Relaxed structures from a DFT study of an As dangling bond (backed by two Ga) near the interface of Al2O3 on As-terminated GaAs(001)

They can include metastable forms and reference structures, such as a clean host or a free molecule. Learned potentials proposed many of the starting structures, and made any amorphous part.

A reaction's end (Al56As56Ga48H5O79, net moment 1 μB), relaxed in r2SCAN:
244
Lattice="11.3358 0 0 0 11.3358 0 -0.0883 -0.3394 31.3893" pbc="T T T"
As 9.623 3.471 0.051
As 3.628 3.531 0.278
As 1.117 6.535 0.273
As 7.537 7.314 0.318
As 0.868 0.41 0.381
H 0.052 5.479 0.518
As 10.323 10.031 0.563
As 4.852 10.163 0.741
As 6.562 0.598 0.92
Ga 8.575 5.288 1.4
Ga 11.16 2.531 1.628
Ga 2.701 5.282 1.695
Ga 5.376 2.686 1.757
Ga 0.033 8.078 1.813
Ga 5.892 8.19 1.879
Ga 2.75 11.031 1.887
Ga 8.571 10.952 2.081
As 7.066 3.986 3.002
As 4.229 6.755 3.047
As 9.833 6.692 3.121
As 1.309 3.865 3.154
As 4.117 1.179 3.284
As 9.93 1.176 3.294
As 1.434 9.498 3.25
As 7.137 9.552 3.451
Ga 5.641 5.345 4.492
Ga 8.404 2.589 4.573
Ga 11.263 5.311 4.557
Ga 2.861 8.088 4.615
Ga -0.006 10.987 4.63
Ga 2.703 2.56 4.68
Ga 8.54 8.058 4.714
Ga 5.597 11.052 4.659
As 7.041 1.137 6.019
As 9.842 3.946 6.024
As 4.213 3.973 5.989
As 1.383 6.704 5.993
As 7.014 6.702 6.039
As 4.203 9.581 6.031
As 9.925 9.567 6.049
As 1.36 1.077 6.074
Ga 5.608 2.545 7.414
Ga 11.252 2.503 7.441
Ga 2.796 5.342 7.448
Ga 0.006 8.147 7.43
Ga 5.63 8.177 7.438
Ga 8.467 11.013 7.42
Ga 8.439 5.325 7.467
Ga 2.793 10.999 7.467
As 4.22 1.115 8.839
As 1.359 3.915 8.845
As 9.881 6.764 8.834
As 7.046 9.601 8.843
As 9.857 1.089 8.868
As 7.016 3.917 8.866
As 4.199 6.781 8.859
As 1.379 9.568 8.862
Ga 2.792 2.515 10.263
Ga 8.427 2.504 10.28
Ga 11.271 5.337 10.256
Ga 5.62 5.366 10.26
Ga 2.789 8.184 10.297
Ga 8.467 8.173 10.254
Ga 5.644 11.049 10.258
Ga 11.281 10.976 10.259
As 1.382 1.058 11.637
As 7.054 1.092 11.726
As 4.205 3.969 11.671
As 9.805 3.97 11.674
As 1.357 6.737 11.681
As 7.059 6.752 11.681
As 4.213 9.643 11.66
As 9.845 9.584 11.692
Ga 11.229 2.471 12.946
Ga 5.661 8.235 13.016
Ga 5.655 2.594 13.078
Ga 2.782 5.355 13.123
Ga 11.235 8.12 13.074
Ga 2.818 11.045 13.123
Ga 8.406 5.349 13.207
Ga 8.465 10.994 13.171
As 1.296 3.831 14.361
As 1.335 9.542 14.424
As 9.915 1.135 14.472
As 4.245 1.226 14.48
As 4.261 6.872 14.457
As 9.852 6.775 14.619
As 6.987 9.564 14.557
As 7 3.912 14.665
Ga 11.157 5.077 15.848
Ga 0.073 11.065 15.844
Ga 5.687 -0.157 15.909
Ga 2.701 2.545 15.899
Ga 2.82 8.27 15.878
Ga 5.473 5.381 15.975
Ga 8.504 2.435 16.056
Ga 8.445 8.237 16.07
As 1.811 6.19 16.924
As 9.593 10.108 17.141
As 3.691 10.25 17.144
As 3.585 4.503 17.301
As 1.794 0.657 17.353
As 10.13 3.594 17.446
As 7.312 0.798 17.466
As 7.054 6.675 17.511
H 5.407 1.721 18.098
H 4.063 2.633 18.175
H 1.37 6.418 18.351
O 4.505 1.823 18.534
Al 8.723 5.186 18.592
Al 10.033 9.855 19.45
Al 4.273 10.248 19.513
O 9.756 6.097 19.695
Al 6.401 7.378 19.738
O 10.902 8.336 19.944
O 5.061 8.694 19.998
O 5.403 0.173 20.196
O 8.232 4.299 20.15
O 2.234 7.474 20.231
O 8.42 10.117 20.163
O 2.587 10.319 20.173
O 2.688 1.987 20.341
Al 7.264 0.079 20.418
Al 4.471 1.787 20.42
Al 1.204 9.072 20.392
O 0.07 10.651 20.424
Al 1.475 0.577 20.467
O 5.52 3.286 20.476
O 5.144 6.239 20.47
O 8.243 1.571 20.612
O 0.235 1.954 20.646
O 0.365 4.621 20.639
Al 3.944 7.524 20.706
O 2.857 4.681 20.825
Al 1.559 5.897 20.81
O 7.76 7.724 20.804
Al 7.261 3.064 20.85
Al 9.899 4.74 20.941
Al 9.612 7.406 20.917
Al 1.531 3.255 20.978
Al 4.607 4.687 21.168
Al 9.973 1.644 21.329
Al 7.895 9.188 21.915
O 9.695 3.259 22.103
O 9.748 6.044 22.181
O 9.635 8.869 22.169
O 1.079 9.041 22.168
O 7.25 10.867 22.202
O 1.77 0.585 22.322
O 4.436 1.684 22.275
O 3.772 7.703 22.441
Al 10.951 10.105 22.412
O 10.145 0.377 22.529
O 1.335 6.36 22.526
O 7.024 2.908 22.63
O 1.489 3.434 22.914
O 4.849 4.53 22.883
Al 3.446 0.398 22.993
Al 2.084 7.906 23.029
O 4.146 10.224 22.985
O 6.687 8.475 23.182
Al 4.947 8.788 23.279
Al 5.433 2.602 23.423
Al 8.575 3.049 23.458
Al 1.375 1.784 23.597
Al 1.322 5.051 23.722
Al 7.529 0.208 23.814
Al 9.549 5.925 23.907
O 11.221 10.306 24.21
O 8.656 1.534 24.274
O 6.013 0.921 24.378
O 8.51 4.504 24.395
O 2.796 1.136 24.495
O 8.764 7.378 24.474
Al 10.069 0.39 24.558
O -0.009 1.778 24.63
Al 4.611 5.042 24.611
O 2.77 5.597 24.608
O 8.678 10.395 24.606
O 11.111 5.363 24.662
O 2.071 8.464 24.688
Al 6.744 7.643 24.841
O 4.952 3.298 24.953
O 6.295 5.915 25.047
O 4.934 8.217 24.951
Al 9.13 8.864 25.37
Al 0.793 9.499 25.421
Al 3.5 8.988 25.817
Al 7.514 4.88 25.859
Al 5.619 0.354 26.011
O 4.265 10.576 25.976
Al 2.874 0.536 26.183
O 7.575 8.498 26.283
O 10.742 8.726 26.313
Al -0.003 1.974 26.41
Al 2.743 6.019 26.396
O 1.921 10.345 26.405
O 10.32 0.501 26.521
O 4.16 5.023 26.505
Al 10.832 5.113 26.492
O 9.004 5.618 26.629
Al 4.74 3.366 26.728
O 1.727 1.863 26.826
O 7.003 0.051 26.937
O 4.471 1.503 26.852
O 10.627 3.459 26.973
O 6.565 3.813 26.971
O 1.145 5.603 26.978
O 3.177 7.671 26.981
Al 7.713 8.386 28.009
Al 11.122 8.67 28.129
Al 10.341 0.305 28.29
O 3.76 3.139 28.434
Al 8.845 5.648 28.407
O 7.426 6.721 28.508
Al 1.75 2.358 28.573
O 9.41 8.589 28.636
Al 6.952 0.126 28.653
O 11.218 1.763 28.732
Al 6.823 3.558 28.744
O 10.56 5.503 28.688
O 1.051 7.611 28.699
O 0.202 10.328 28.679
Al 4.453 1.384 28.756
Al 2.969 7.7 28.774
O 8.492 4.01 28.885
Al 1.056 5.73 28.916
O 5.151 -0.251 28.997
O 6.244 1.919 29.002
O 8.811 0.004 29.125
O 2.672 0.881 29.084
Al 10.557 3.527 29.076
O 2.921 5.889 29.083
O 1.078 3.887 29.157
O 7.111 9.525 29.237
O 4.85 7.78 29.302
O 5.67 4.845 29.406
O 2.952 9.421 29.386
Al 3.911 4.479 29.638
Al 1.759 10.737 29.565
Al 4.768 9.538 29.744
Al 6.108 6.556 29.753
Al 8.802 9.719 29.972
H 6.851 0.426 30.854

A reaction's end (Al56As56Ga48H5O79, net moment 1 μB), relaxed in r2SCAN:
244
Lattice="11.3358 0 0 0 11.3358 0 -0.0883 -0.3394 31.3893" pbc="T T T"
As 9.621 3.454 0.044
As 3.627 3.515 0.272
As 1.108 6.511 0.276
As 7.534 7.292 0.329
As 0.867 0.395 0.388
H 0.04 5.456 0.514
As 10.325 10.012 0.565
As 4.848 10.139 0.742
As 6.555 0.574 0.929
Ga 8.566 5.258 1.394
Ga 11.151 2.501 1.62
Ga 2.69 5.254 1.694
Ga 5.366 2.661 1.754
Ga 0.025 8.049 1.812
Ga 5.882 8.16 1.878
Ga 2.747 11.002 1.885
Ga 8.564 10.92 2.082
As 7.058 3.954 2.995
As 4.22 6.721 3.041
As 1.299 3.831 3.147
As 9.824 6.659 3.113
As 1.428 9.466 3.242
As 4.108 1.149 3.279
As 9.922 1.146 3.288
As 7.128 9.519 3.449
Ga 5.629 5.305 4.481
Ga 11.25 5.272 4.546
Ga 8.39 2.551 4.561
Ga 2.848 8.047 4.603
Ga 11.319 10.947 4.616
Ga 5.583 11.016 4.649
Ga 2.689 2.522 4.671
Ga 8.528 8.016 4.705
As 7.029 1.097 6.005
As 4.204 3.928 5.977
As 9.829 3.903 6.01
As 1.372 6.659 5.98
As 7.003 6.657 6.026
As 4.189 9.537 6.015
As 9.918 9.521 6.034
As 1.349 1.029 6.059
Ga 5.595 2.497 7.403
Ga 11.237 2.451 7.416
Ga 2.783 5.291 7.429
Ga -0.006 8.094 7.416
Ga 5.612 8.126 7.416
Ga 2.777 10.945 7.449
Ga 8.452 10.963 7.392
Ga 8.423 5.275 7.45
As 9.841 1.034 8.839
As 4.206 1.054 8.817
As 1.347 3.855 8.817
As 4.187 6.725 8.837
As 9.869 6.705 8.816
As 1.369 9.51 8.849
As 7.033 9.548 8.811
As 7.004 3.868 8.854
Ga 2.775 2.451 10.234
Ga 5.603 5.314 10.246
Ga 11.256 5.263 10.228
Ga 8.443 8.115 10.218
Ga 11.257 10.918 10.228
Ga 5.63 10.982 10.229
Ga 8.416 2.442 10.254
Ga 2.777 8.115 10.28
As 1.361 0.991 11.602
As 4.187 3.9 11.637
As 1.342 6.655 11.648
As 4.219 9.562 11.639
As 7.033 1.032 11.691
As 9.798 3.893 11.655
As 7.05 6.703 11.66
As 9.819 9.519 11.655
Ga 11.233 2.404 12.935
Ga 5.64 2.532 13.047
Ga 11.2 8.035 13.017
Ga 5.654 8.159 13.03
Ga 2.762 5.267 13.094
Ga 8.429 10.92 13.123
Ga 2.803 10.967 13.06
Ga 8.393 5.282 13.164
As 1.345 9.418 14.33
As 9.869 1.058 14.43
As 4.199 1.157 14.405
As 1.29 3.754 14.363
As 4.254 6.751 14.431
As 6.985 3.87 14.615
As 9.85 6.682 14.582
As 6.971 9.535 14.567
Ga 0.075 10.975 15.681
Ga 2.797 8.129 15.826
Ga 2.71 2.449 15.882
Ga 11.171 5.012 15.864
Ga 5.563 11.118 15.871
Ga 8.492 2.41 15.979
Ga 5.427 5.261 15.993
Ga 8.38 8.092 16.015
As 1.866 6.041 16.944
As 9.899 9.695 17.073
As 3.631 10.066 17.083
As 1.733 0.512 17.221
As 7.135 0.916 17.382
As 10.069 3.562 17.439
As 3.61 4.29 17.376
As 6.997 6.64 17.513
H 6.216 2.086 17.716
H 3.431 1.337 18.355
H 1.43 6.328 18.366
Al 8.693 5.193 18.595
O 4.219 1.02 18.821
Al 4.334 10.538 19.43
Al 10.09 9.905 19.457
O 9.721 6.135 19.681
Al 6.386 7.5 19.724
O 5.072 8.824 19.936
O 10.937 8.382 19.972
O 8.507 10.204 20.11
O 8.217 4.312 20.156
O 2.241 7.566 20.216
O 2.63 10.436 20.187
O 5.602 0.182 20.412
O 2.667 2.095 20.425
O 5.484 3.292 20.425
O 5.132 6.334 20.447
Al 1.257 9.169 20.392
O 0.107 10.717 20.401
Al 1.499 0.654 20.538
Al 4.468 1.766 20.455
Al 7.357 0.075 20.586
O 8.269 1.606 20.634
O 0.236 2.017 20.669
O 0.351 4.705 20.653
Al 3.957 7.665 20.66
Al 7.23 3.068 20.831
O 2.843 4.772 20.825
Al 1.557 5.99 20.799
O 7.762 7.806 20.802
Al 9.881 4.782 20.948
Al 9.623 7.454 20.898
Al 1.519 3.345 21.003
Al 4.598 4.749 21.127
Al 9.988 1.692 21.353
Al 7.914 9.138 22.043
O 9.702 3.308 22.122
O 9.72 6.092 22.175
O 9.663 8.886 22.195
O 1.11 9.126 22.169
O 4.421 1.701 22.31
O 7.384 10.831 22.311
O 1.764 0.627 22.374
O 3.778 7.777 22.414
Al 10.965 10.142 22.438
O 10.175 0.417 22.547
O 1.328 6.438 22.525
O 7.017 2.925 22.618
O 1.483 3.499 22.934
O 4.855 4.565 22.853
Al 3.438 0.427 23.039
Al 2.098 7.973 23.023
O 4.131 10.255 23.122
O 6.676 8.462 23.228
Al 4.94 8.808 23.311
Al 5.431 2.632 23.418
Al 8.566 3.077 23.456
Al 1.391 1.851 23.628
Al 1.318 5.121 23.714
Al 7.561 0.228 23.905
Al 9.539 5.958 23.903
O 11.237 10.338 24.231
O 8.678 1.572 24.295
O 6.031 0.944 24.406
O 8.502 4.533 24.396
O 2.803 1.189 24.534
O 8.764 7.408 24.493
Al 10.1 0.426 24.584
Al 4.606 5.069 24.593
O 2.774 5.641 24.599
O 0.006 1.822 24.659
O 11.105 5.408 24.66
O 2.07 8.487 24.698
O 8.713 10.423 24.68
O 4.955 3.332 24.944
Al 6.724 7.656 24.889
O 4.924 8.227 24.982
O 6.29 5.929 25.063
Al 9.135 8.876 25.413
Al 0.797 9.517 25.436
Al 3.493 9.021 25.834
Al 7.514 4.896 25.867
Al 5.619 0.38 26.034
O 4.27 10.6 26.03
Al 2.877 0.562 26.208
O 7.569 8.512 26.312
O 10.753 8.738 26.334
Al 0.011 2.006 26.438
Al 2.739 6.05 26.389
O 1.925 10.365 26.418
O 10.337 0.531 26.538
O 4.145 5.041 26.502
Al 10.832 5.14 26.486
O 9.004 5.635 26.64
Al 4.737 3.393 26.723
O 4.481 1.537 26.866
O 1.738 1.89 26.85
O 7.011 0.076 26.951
O 10.634 3.491 26.993
O 6.561 3.831 26.977
O 1.142 5.633 26.983
O 3.167 7.695 26.991
Al 7.711 8.399 28.035
Al 11.127 8.685 28.147
Al 10.352 0.328 28.302
O 3.75 3.157 28.446
Al 8.849 5.662 28.418
O 7.429 6.732 28.522
Al 1.773 2.385 28.591
O 9.411 8.608 28.646
Al 6.959 0.153 28.667
O 11.23 1.785 28.742
Al 6.822 3.577 28.749
O 10.561 5.525 28.714
O 1.054 7.629 28.722
O 0.206 10.345 28.69
Al 4.46 1.406 28.77
Al 2.973 7.715 28.782
O 8.49 4.026 28.892
Al 1.057 5.75 28.927
O 5.159 -0.23 29.011
O 6.249 1.939 29.019
O 8.819 0.025 29.134
O 2.681 0.894 29.094
Al 10.566 3.547 29.079
O 2.923 5.909 29.103
O 1.084 3.91 29.167
O 4.86 7.795 29.299
O 7.116 9.544 29.259
O 5.665 4.858 29.411
O 2.961 9.437 29.39
Al 3.908 4.495 29.649
Al 1.768 10.751 29.568
Al 4.779 9.553 29.743
Al 6.107 6.564 29.759
Al 8.812 9.744 29.976
H 6.85 0.406 30.865

A reaction's end (Al56As56Ga48H5O79, net moment 1 μB), relaxed in r2SCAN:
244
Lattice="11.3358 0 0 0 11.3358 0 -0.0883 -0.3394 31.3893" pbc="T T T"
As 9.626 3.476 0.054
As 3.629 3.537 0.279
As 1.121 6.546 0.274
As 7.532 7.312 0.32
As 0.87 0.414 0.38
H 0.055 5.491 0.517
As 10.324 10.036 0.562
As 4.85 10.167 0.741
As 6.56 0.603 0.919
Ga 8.575 5.292 1.407
Ga 11.163 2.537 1.631
Ga 2.703 5.29 1.696
Ga 5.376 2.692 1.761
Ga 0.035 8.084 1.819
Ga 5.892 8.194 1.881
Ga 2.751 11.036 1.893
Ga 8.572 10.959 2.079
As 7.066 3.99 3.012
As 9.835 6.699 3.128
As 4.229 6.761 3.053
As 1.312 3.874 3.158
As 4.119 1.184 3.292
As 9.93 1.182 3.296
As 1.433 9.506 3.26
As 7.139 9.558 3.45
Ga 5.641 5.353 4.501
Ga 8.407 2.593 4.582
Ga 11.267 5.318 4.564
Ga 2.864 8.094 4.623
Ga -0.008 10.999 4.639
Ga 2.704 2.57 4.686
Ga 8.541 8.068 4.721
Ga 5.604 11.056 4.665
As 7.047 1.139 6.03
As 4.212 3.982 6.001
As 9.847 3.952 6.032
As 1.388 6.71 6.005
As 7.015 6.712 6.048
As 4.21 9.585 6.039
As 1.357 1.091 6.083
As 9.923 9.579 6.06
Ga 5.61 2.548 7.418
Ga 0.01 8.159 7.435
Ga 8.47 11.02 7.445
Ga 11.254 2.518 7.461
Ga 8.442 5.334 7.47
Ga 2.799 5.351 7.468
Ga 5.633 8.181 7.456
Ga 2.798 11.01 7.463
As 4.217 1.122 8.842
As 9.884 6.774 8.835
As 9.864 1.101 8.894
As 1.361 3.929 8.875
As 7.02 3.922 8.865
As 4.204 6.787 8.886
As 1.391 9.581 8.86
As 7.044 9.606 8.87
Ga 2.799 2.515 10.282
Ga 8.42 2.519 10.297
Ga 5.627 5.352 10.274
Ga 11.272 5.369 10.276
Ga 2.789 8.206 10.312
Ga 8.477 8.172 10.269
Ga -0.023 10.992 10.27
Ga 5.626 11.055 10.274
As 1.414 1.055 11.679
As 7.025 1.112 11.732
As 4.212 3.959 11.694
As 9.804 3.994 11.683
As 7.071 6.736 11.691
As 1.354 6.779 11.707
As 9.882 9.588 11.683
As 4.192 9.665 11.699
Ga 11.257 2.508 12.93
Ga 5.642 8.209 12.994
Ga 5.612 2.564 13.143
Ga 2.789 5.374 13.109
Ga 11.272 8.184 13.135
Ga 8.478 11.004 13.099
Ga 8.413 5.35 13.248
Ga 2.829 11.058 13.234
As 9.891 1.167 14.397
As 1.308 3.868 14.351
As 4.253 6.866 14.454
As 7.045 9.535 14.456
As 4.273 1.199 14.635
As 9.875 6.8 14.647
As 1.327 9.589 14.575
As 6.989 3.899 14.7
Ga 0.021 -0.104 15.876
Ga 11.181 5.098 15.861
Ga 2.898 8.28 15.949
Ga 5.802 11.012 15.928
Ga 8.547 2.429 16.032
Ga 2.627 2.587 15.956
Ga 5.47 5.398 15.986
Ga 8.399 8.229 16.042
As 1.833 6.201 16.955
As 9.456 10.215 17.135
As 3.986 10.054 17.198
As 3.594 4.523 17.313
As 7.59 0.548 17.436
As 10.12 3.618 17.446
As 1.377 1.075 17.481
As 7.036 6.7 17.528
H 4.136 1.146 17.946
H 4.15 2.699 18.18
H 1.368 6.405 18.38
O 4.597 1.854 18.453
Al 8.711 5.208 18.584
Al 10.019 9.885 19.458
Al 4.316 10.173 19.537
O 9.764 6.101 19.683
Al 6.403 7.372 19.774
O 10.902 8.36 19.88
O 8.221 4.31 20.141
O 2.59 10.316 20.122
O 5.411 0.164 20.169
O 2.246 7.471 20.238
O 5.107 8.676 20.161
O 8.413 10.105 20.175
O 2.7 1.99 20.322
Al 7.261 0.071 20.422
Al 1.468 0.592 20.41
Al 4.48 1.76 20.385
O 5.516 3.26 20.436
Al 1.218 9.08 20.369
O 0.065 10.661 20.414
O 5.149 6.205 20.468
O 8.232 1.572 20.6
O 0.361 4.619 20.628
O 0.233 1.966 20.663
Al 3.951 7.482 20.743
Al 7.258 3.067 20.844
O 2.851 4.678 20.815
Al 1.555 5.894 20.8
O 7.78 7.71 20.814
Al 9.897 4.742 20.929
Al 9.625 7.412 20.901
Al 1.533 3.255 20.967
Al 4.6 4.654 21.15
Al 9.968 1.651 21.326
Al 7.902 9.178 21.92
O 9.678 3.264 22.092
O 9.655 8.872 22.147
O 1.082 9.037 22.145
O 9.756 6.047 22.167
O 7.248 10.86 22.202
O 1.767 0.577 22.288
O 4.442 1.662 22.251
Al 10.967 10.117 22.396
O 10.137 0.378 22.519
O 1.322 6.355 22.516
O 3.766 7.659 22.474
O 7.013 2.908 22.62
O 1.491 3.43 22.901
O 4.837 4.501 22.866
Al 3.438 0.383 22.963
Al 2.073 7.898 23.024
O 4.126 10.202 22.956
O 6.689 8.47 23.181
Al 4.945 8.777 23.264
Al 5.421 2.588 23.411
Al 8.563 3.049 23.451
Al 1.37 1.773 23.568
Al 1.318 5.043 23.709
Al 7.528 0.204 23.812
Al 9.548 5.925 23.892
O 11.229 10.313 24.195
O 8.651 1.534 24.266
O 6.009 0.913 24.369
O 8.506 4.507 24.385
Al 10.069 0.389 24.545
O 2.79 1.122 24.47
O 8.768 7.377 24.465
O -0.009 1.777 24.611
Al 4.603 5.03 24.595
O 11.107 5.357 24.65
O 2.764 5.588 24.597
O 8.681 10.391 24.599
O 2.061 8.461 24.682
Al 6.735 7.642 24.839
O 4.949 3.289 24.944
O 4.934 8.223 24.946
O 6.288 5.911 25.034
Al 9.126 8.86 25.366
Al 0.789 9.501 25.412
Al 7.51 4.881 25.85
Al 3.495 8.985 25.807
Al 5.614 0.35 26.002
O 4.259 10.575 25.961
Al 2.87 0.534 26.163
O 7.574 8.491 26.28
O 10.739 8.731 26.305
Al 0 1.975 26.389
Al 2.739 6.016 26.384
O 1.918 10.344 26.397
O 10.323 0.503 26.509
O 4.154 5.017 26.492
Al 10.829 5.108 26.477
O 9.002 5.614 26.624
Al 4.738 3.362 26.719
O 4.467 1.499 26.842
O 1.727 1.861 26.813
O 6.999 0.045 26.927
O 10.629 3.456 26.961
O 6.562 3.813 26.962
O 1.139 5.605 26.968
O 3.175 7.668 26.972
Al 7.715 8.382 28.008
Al 11.123 8.672 28.121
Al 10.342 0.309 28.278
O 3.76 3.136 28.427
Al 8.844 5.64 28.403
O 7.428 6.717 28.508
Al 6.95 0.122 28.644
Al 1.748 2.355 28.562
O 9.412 8.589 28.63
Al 4.45 1.379 28.746
O 11.219 1.764 28.73
Al 6.82 3.556 28.736
O 10.558 5.497 28.692
O 1.049 7.609 28.689
O 0.201 10.33 28.673
Al 2.968 7.698 28.765
O 8.49 4.003 28.879
Al 1.054 5.729 28.905
O 5.149 -0.256 28.99
O 6.242 1.915 28.992
O 8.812 0.006 29.113
O 2.67 0.88 29.077
Al 10.559 3.526 29.078
O 1.081 3.886 29.149
O 2.918 5.887 29.075
O 7.116 9.526 29.233
O 4.849 7.779 29.298
O 5.668 4.843 29.399
O 2.947 9.419 29.381
Al 3.909 4.477 29.632
Al 1.757 10.738 29.561
Al 4.762 9.537 29.743
Al 6.107 6.553 29.752
Al 8.808 9.724 29.963
H 6.846 0.43 30.851

A reaction's end (Al56As56Ga48H5O79, net moment 1 μB), relaxed in r2SCAN:
244
Lattice="11.3358 0 0 0 11.3358 0 -0.0883 -0.3394 31.3893" pbc="T T T"
As 9.622 3.461 0.048
As 3.629 3.525 0.273
As 1.115 6.527 0.279
As 7.526 7.287 0.329
As 0.868 0.395 0.389
H 0.045 5.471 0.506
As 10.319 10.016 0.559
As 4.845 10.143 0.74
As 6.551 0.579 0.93
Ga 8.561 5.261 1.403
Ga 11.151 2.505 1.624
Ga 2.69 5.261 1.697
Ga 5.362 2.665 1.763
Ga 0.023 8.054 1.82
Ga 5.88 8.161 1.878
Ga 2.744 11.004 1.895
Ga 8.562 10.926 2.079
As 7.057 3.954 3.014
As 4.219 6.724 3.051
As 9.822 6.662 3.127
As 1.301 3.835 3.154
As 4.109 1.149 3.294
As 9.921 1.148 3.294
As 1.423 9.471 3.26
As 7.13 9.52 3.448
Ga 5.627 5.31 4.498
Ga 8.393 2.548 4.578
Ga 11.253 5.274 4.558
Ga 2.849 8.048 4.617
Ga 11.312 10.958 4.634
Ga 2.688 2.527 4.684
Ga 8.525 8.024 4.718
Ga 5.592 11.011 4.661
As 7.037 1.089 6.026
As 4.201 3.932 5.999
As 9.835 3.902 6.027
As 1.377 6.658 6
As 7.002 6.663 6.045
As 4.201 9.53 6.032
As 1.343 1.041 6.079
As 9.91 9.531 6.056
Ga 5.597 2.49 7.412
Ga -0.006 8.103 7.424
Ga 2.783 10.948 7.447
Ga 8.453 10.965 7.441
Ga 11.237 2.462 7.455
Ga 2.783 5.294 7.464
Ga 8.427 5.278 7.462
Ga 5.617 8.121 7.456
As 4.204 1.05 8.825
As 9.871 6.713 8.823
As 1.382 9.516 8.848
As 9.848 1.042 8.891
As 1.347 3.866 8.869
As 7.01 3.86 8.858
As 4.192 6.718 8.889
As 7.031 9.545 8.868
Ga 2.785 2.435 10.26
Ga 8.404 2.458 10.295
Ga 5.613 5.272 10.274
Ga 11.252 5.304 10.264
Ga 2.769 8.133 10.305
Ga 8.464 8.103 10.259
Ga 11.299 10.923 10.251
Ga 5.601 10.984 10.266
As 1.399 0.98 11.664
As 6.998 1.043 11.718
As 4.197 3.854 11.682
As 9.795 3.928 11.683
As 1.339 6.699 11.698
As 7.063 6.659 11.678
As 9.883 9.512 11.667
As 4.175 9.582 11.697
Ga 11.259 2.441 12.921
Ga 5.625 8.115 12.986
Ga 2.765 5.262 13.077
Ga 11.252 8.093 13.13
Ga 8.46 10.929 13.052
Ga 5.595 2.475 13.161
Ga 8.399 5.281 13.248
Ga 2.799 10.97 13.214
As 9.838 1.12 14.348
As 1.302 3.784 14.367
As 4.24 6.717 14.408
As 7.046 9.461 14.407
As 4.217 1.096 14.643
As 1.301 9.511 14.575
As 6.96 3.84 14.696
As 9.864 6.725 14.655
Ga 11.221 11.122 15.802
Ga 11.175 5.022 15.88
Ga 2.844 8.077 15.872
Ga 5.795 10.944 15.867
Ga 8.501 2.364 16.008
Ga 2.653 2.529 15.977
Ga 5.419 5.288 16.026
Ga 8.363 8.158 16.027
As 1.861 6.04 16.983
As 9.38 10.157 17.141
H 2.341 -0.176 17.186
As 4.32 9.5 17.156
As 7.528 0.51 17.398
As 1.302 0.947 17.407
As 10.05 3.576 17.444
As 3.618 4.334 17.433
As 6.987 6.681 17.522
H 3.46 1.198 18.214
H 1.409 6.35 18.393
Al 8.68 5.212 18.596
O 4.234 0.937 18.73
Al 4.357 10.495 19.423
Al 10.022 9.932 19.472
O 9.74 6.128 19.668
Al 6.385 7.491 19.762
O 10.909 8.407 19.88
O 5.108 8.822 20.092
O 2.592 10.419 20.058
O 8.208 4.324 20.15
O 2.241 7.556 20.209
O 8.448 10.16 20.223
Al 1.238 9.163 20.349
O 5.576 0.198 20.404
Al 1.468 0.668 20.445
Al 4.454 1.749 20.382
O 2.667 2.092 20.356
O 5.485 3.272 20.38
O 5.126 6.307 20.437
O 0.066 10.72 20.408
Al 7.321 0.094 20.617
O 8.263 1.607 20.625
O 0.355 4.697 20.636
O 0.224 2.032 20.665
Al 3.955 7.635 20.687
Al 7.227 3.073 20.822
O 2.841 4.76 20.814
Al 1.559 5.978 20.792
O 7.785 7.766 20.803
Al 9.887 4.777 20.936
Al 9.632 7.449 20.884
Al 1.525 3.338 20.981
Al 4.595 4.722 21.105
Al 9.981 1.699 21.351
Al 7.934 9.175 21.981
O 9.688 3.312 22.114
O 1.114 9.118 22.128
O 9.739 6.089 22.16
O 9.688 8.884 22.171
O 1.763 0.624 22.305
O 4.404 1.71 22.269
O 7.355 10.855 22.336
O 3.772 7.739 22.433
Al 10.981 10.157 22.407
O 10.164 0.423 22.541
O 1.319 6.432 22.512
O 7.005 2.924 22.605
O 4.851 4.551 22.831
O 1.485 3.491 22.908
Al 3.43 0.423 22.989
Al 2.09 7.97 23.008
O 4.116 10.245 23.052
O 6.69 8.472 23.191
Al 4.951 8.814 23.267
Al 5.411 2.627 23.395
Al 8.552 3.078 23.449
Al 1.379 1.833 23.578
Al 1.315 5.109 23.696
Al 7.551 0.233 23.924
Al 9.54 5.957 23.885
O 11.252 10.35 24.203
O 8.671 1.578 24.296
O 6.013 0.953 24.396
O 8.497 4.539 24.382
O 2.783 1.166 24.492
O 8.766 7.405 24.477
Al 10.099 0.427 24.559
O 0.004 1.826 24.626
Al 4.601 5.067 24.57
O 11.103 5.399 24.644
O 2.768 5.633 24.584
O 2.067 8.493 24.68
O 8.722 10.427 24.677
O 4.937 3.33 24.926
Al 6.73 7.663 24.852
O 4.934 8.244 24.949
O 6.284 5.934 25.04
Al 9.134 8.874 25.398
Al 0.796 9.526 25.419
Al 3.5 9.011 25.805
Al 7.508 4.905 25.851
Al 5.6 0.38 26.018
O 4.253 10.601 25.996
Al 2.861 0.56 26.177
O 7.569 8.507 26.295
O 10.752 8.744 26.314
Al 0.012 2.014 26.401
Al 2.734 6.047 26.372
O 1.909 10.373 26.413
O 10.344 0.541 26.52
O 4.143 5.043 26.488
Al 10.828 5.136 26.466
O 9.004 5.634 26.631
Al 4.73 3.393 26.706
O 4.465 1.535 26.849
O 1.733 1.894 26.83
O 6.995 0.07 26.928
O 10.636 3.49 26.977
O 6.556 3.834 26.958
O 1.135 5.636 26.968
O 3.17 7.694 26.971
Al 7.712 8.398 28.02
Al 11.128 8.692 28.127
Al 10.354 0.339 28.284
O 3.748 3.157 28.434
Al 8.848 5.657 28.41
O 7.431 6.733 28.518
Al 6.953 0.149 28.646
Al 1.763 2.384 28.576
O 9.413 8.61 28.629
O 11.229 1.79 28.747
Al 6.817 3.575 28.731
O 10.557 5.519 28.717
O 1.051 7.63 28.703
O 0.199 10.35 28.683
Al 4.451 1.404 28.752
Al 2.971 7.717 28.764
O 8.486 4.021 28.882
Al 1.054 5.752 28.911
O 5.153 -0.233 28.997
O 6.243 1.935 28.997
O 8.817 0.033 29.11
O 2.674 0.897 29.085
Al 10.567 3.549 29.08
O 2.919 5.911 29.089
O 1.086 3.913 29.158
O 7.122 9.548 29.243
O 4.857 7.798 29.289
O 5.662 4.858 29.396
O 2.953 9.437 29.381
Al 3.905 4.496 29.637
Al 1.761 10.754 29.559
Al 4.767 9.554 29.738
Al 6.105 6.564 29.752
Al 8.818 9.754 29.954
H 6.839 0.412 30.864
